Relaxed structures from a DFT study of Re on Ru's site in Ru (P63/mmc)

They can include metastable forms and reference structures, such as a clean host or a free molecule. Learned potentials proposed many of the starting structures, and made any amorphous part.

A periodic cell (ReRu215), relaxed in r2SCAN:
216
Lattice="12.1703 -7.0265 0 0 -14.0531 0 0 0 -17.0541" pbc="T T T"
Ru 9.463 -19.512 -15.988
Ru 5.409 -17.174 -15.988
Ru 8.115 -17.177 -15.988
Ru 10.811 -17.177 -15.988
Ru 4.056 -14.833 -15.988
Ru 6.76 -14.835 -15.988
Ru 9.463 -14.828 -15.988
Re 0 -12.492 -15.988
Ru 2.708 -12.485 -15.988
Ru 5.415 -12.492 -15.988
Ru 8.114 -12.492 -15.988
Ru 10.82 -12.492 -15.988
Ru 4.055 -10.15 -15.988
Ru 9.463 -10.155 -15.988
Ru 1.359 -10.15 -15.988
Ru 6.761 -10.148 -15.988
Ru 0 -7.808 -15.988
Ru 2.707 -7.802 -15.988
Ru 5.41 -7.808 -15.988
Ru 8.114 -7.807 -15.988
Ru 10.822 -7.813 -15.988
Ru 1.351 -5.466 -15.988
Ru 4.057 -5.465 -15.988
Ru 6.755 -5.465 -15.988
Ru 0 -3.121 -15.988
Ru 2.708 -3.128 -15.988
Ru 1.348 -0.787 -15.988
Ru 9.465 -17.956 -13.854
Ru 5.407 -15.613 -13.856
Ru 8.113 -15.614 -13.857
Ru 10.817 -15.615 -13.856
Ru 1.355 -13.274 -13.858
Ru 4.057 -13.272 -13.856
Ru 6.763 -13.273 -13.855
Ru 9.465 -13.27 -13.855
Ru 0 -10.926 -13.858
Ru 2.705 -10.93 -13.854
Ru 5.409 -10.93 -13.857
Ru 8.112 -10.932 -13.855
Ru 10.818 -10.931 -13.857
Ru 1.353 -8.588 -13.856
Ru 4.057 -8.588 -13.857
Ru 6.763 -8.587 -13.856
Ru 9.466 -8.589 -13.856
Ru 0 -6.248 -13.856
Ru 2.705 -6.244 -13.855
Ru 5.407 -6.247 -13.855
Ru 8.113 -6.245 -13.856
Ru 10.815 -6.248 -13.858
Ru 1.352 -3.904 -13.857
Ru 4.059 -3.905 -13.855
Ru 6.761 -3.903 -13.857
Ru 0 -1.562 -13.854
Ru 2.704 -1.562 -13.856
Ru 9.464 -19.515 -11.721
Ru 8.113 -17.176 -11.724
Ru 10.815 -17.176 -11.721
Ru 4.056 -14.833 -11.723
Ru 6.761 -14.834 -11.725
Ru 9.465 -14.833 -11.724
Ru 0 -12.492 -11.73
Ru 2.706 -12.489 -11.721
Ru 5.41 -12.491 -11.724
Ru 8.114 -12.492 -11.725
Ru 10.819 -12.492 -11.725
Ru 9.466 -10.15 -11.724
Ru 1.356 -10.15 -11.721
Ru 4.057 -10.149 -11.724
Ru 6.761 -10.149 -11.725
Ru 0 -7.808 -11.723
Ru 2.705 -7.807 -11.724
Ru 5.41 -7.808 -11.725
Ru 8.114 -7.807 -11.723
Ru 10.82 -7.81 -11.721
Ru 1.351 -5.466 -11.725
Ru 4.057 -5.465 -11.725
Ru 6.761 -5.465 -11.724
Ru 0 -3.123 -11.724
Ru 2.705 -3.124 -11.724
Ru 5.409 -3.122 -11.725
Ru 1.35 -0.783 -11.721
Ru 9.466 -17.957 -9.592
Ru 5.409 -15.614 -9.593
Ru 8.113 -15.614 -9.593
Ru 10.818 -15.614 -9.592
Ru 1.352 -13.272 -9.593
Ru 4.057 -13.272 -9.592
Ru 6.761 -13.272 -9.593
Ru 9.466 -13.272 -9.593
Ru 0 -10.931 -9.593
Ru 2.704 -10.93 -9.592
Ru 5.409 -10.93 -9.593
Ru 8.113 -10.93 -9.593
Ru 10.818 -10.931 -9.593
Ru 1.352 -8.587 -9.592
Ru 4.057 -8.588 -9.593
Ru 6.761 -8.588 -9.593
Ru 9.465 -8.589 -9.592
Ru 0 -6.246 -9.593
Ru 2.705 -6.246 -9.593
Ru 5.409 -6.246 -9.593
Ru 8.113 -6.246 -9.592
Ru 10.818 -6.246 -9.593
Ru 1.352 -3.904 -9.593
Ru 4.057 -3.904 -9.593
Ru 6.761 -3.904 -9.593
Ru 0 -1.561 -9.592
Ru 2.705 -1.562 -9.592
Ru 8.113 -17.176 -7.461
Ru 10.817 -17.176 -7.461
Ru 4.057 -14.834 -7.461
Ru 6.761 -14.834 -7.461
Ru 9.466 -14.833 -7.461
Ru 0 -12.492 -7.461
Ru 2.705 -12.491 -7.461
Ru 5.409 -12.492 -7.461
Ru 8.114 -12.492 -7.461
Ru 10.818 -12.492 -7.461
Ru 1.353 -10.149 -7.461
Ru 4.057 -10.149 -7.461
Ru 6.762 -10.149 -7.461
Ru 9.466 -10.15 -7.461
Ru 0 -7.807 -7.461
Ru 2.705 -7.807 -7.461
Ru 5.409 -7.807 -7.461
Ru 8.113 -7.807 -7.461
Ru 10.818 -7.808 -7.461
Ru 1.352 -5.465 -7.461
Ru 4.057 -5.465 -7.461
Ru 6.761 -5.465 -7.461
Ru 9.465 -5.464 -7.461
Ru 0 -3.124 -7.461
Ru 2.705 -3.123 -7.461
Ru 5.409 -3.123 -7.461
Ru 1.352 -0.782 -7.461
Ru 9.466 -17.957 -5.331
Ru 5.409 -15.614 -5.33
Ru 8.113 -15.614 -5.33
Ru 10.818 -15.614 -5.33
Ru 1.352 -13.272 -5.329
Ru 4.057 -13.272 -5.33
Ru 6.761 -13.272 -5.329
Ru 9.466 -13.272 -5.329
Ru 0 -10.931 -5.329
Ru 2.704 -10.93 -5.331
Ru 5.409 -10.93 -5.33
Ru 8.113 -10.93 -5.329
Ru 10.818 -10.931 -5.33
Ru 1.352 -8.587 -5.33
Ru 4.057 -8.588 -5.33
Ru 6.761 -8.588 -5.33
Ru 9.465 -8.589 -5.33
Ru 0 -6.246 -5.33
Ru 2.705 -6.246 -5.329
Ru 5.409 -6.246 -5.329
Ru 8.113 -6.246 -5.33
Ru 10.818 -6.246 -5.329
Ru 1.352 -3.904 -5.33
Ru 4.057 -3.904 -5.329
Ru 6.761 -3.904 -5.33
Ru 0 -1.561 -5.331
Ru 2.705 -1.562 -5.33
Ru 9.464 -19.515 -3.202
Ru 8.113 -17.176 -3.198
Ru 10.815 -17.176 -3.202
Ru 4.056 -14.833 -3.199
Ru 6.761 -14.834 -3.198
Ru 9.465 -14.833 -3.198
Ru 0 -12.492 -3.192
Ru 2.706 -12.489 -3.202
Ru 5.41 -12.491 -3.198
Ru 8.114 -12.492 -3.198
Ru 10.819 -12.492 -3.198
Ru 9.466 -10.15 -3.198
Ru 1.356 -10.15 -3.202
Ru 4.057 -10.149 -3.198
Ru 6.761 -10.149 -3.198
Ru 0 -7.808 -3.199
Ru 2.705 -7.807 -3.198
Ru 5.41 -7.808 -3.198
Ru 8.114 -7.807 -3.199
Ru 10.82 -7.81 -3.202
Ru 1.351 -5.466 -3.198
Ru 4.057 -5.465 -3.198
Ru 6.761 -5.465 -3.198
Ru 0 -3.123 -3.198
Ru 2.705 -3.124 -3.198
Ru 5.409 -3.122 -3.198
Ru 1.35 -0.783 -3.202
Ru 9.465 -17.956 -1.068
Ru 5.407 -15.613 -1.066
Ru 8.113 -15.614 -1.066
Ru 10.817 -15.615 -1.067
Ru 1.355 -13.274 -1.064
Ru 4.057 -13.272 -1.067
Ru 6.763 -13.273 -1.067
Ru 9.465 -13.27 -1.067
Ru 0 -10.926 -1.064
Ru 2.705 -10.93 -1.068
Ru 5.409 -10.93 -1.066
Ru 8.112 -10.932 -1.067
Ru 10.818 -10.931 -1.066
Ru 1.353 -8.588 -1.067
Ru 4.057 -8.588 -1.066
Ru 6.763 -8.587 -1.066
Ru 9.466 -8.589 -1.067
Ru 0 -6.248 -1.066
Ru 2.705 -6.244 -1.067
Ru 5.407 -6.247 -1.067
Ru 8.113 -6.245 -1.067
Ru 10.815 -6.248 -1.064
Ru 1.352 -3.904 -1.066
Ru 4.059 -3.905 -1.067
Ru 6.761 -3.903 -1.066
Ru 0 -1.562 -1.068
Ru 2.704 -1.562 -1.067
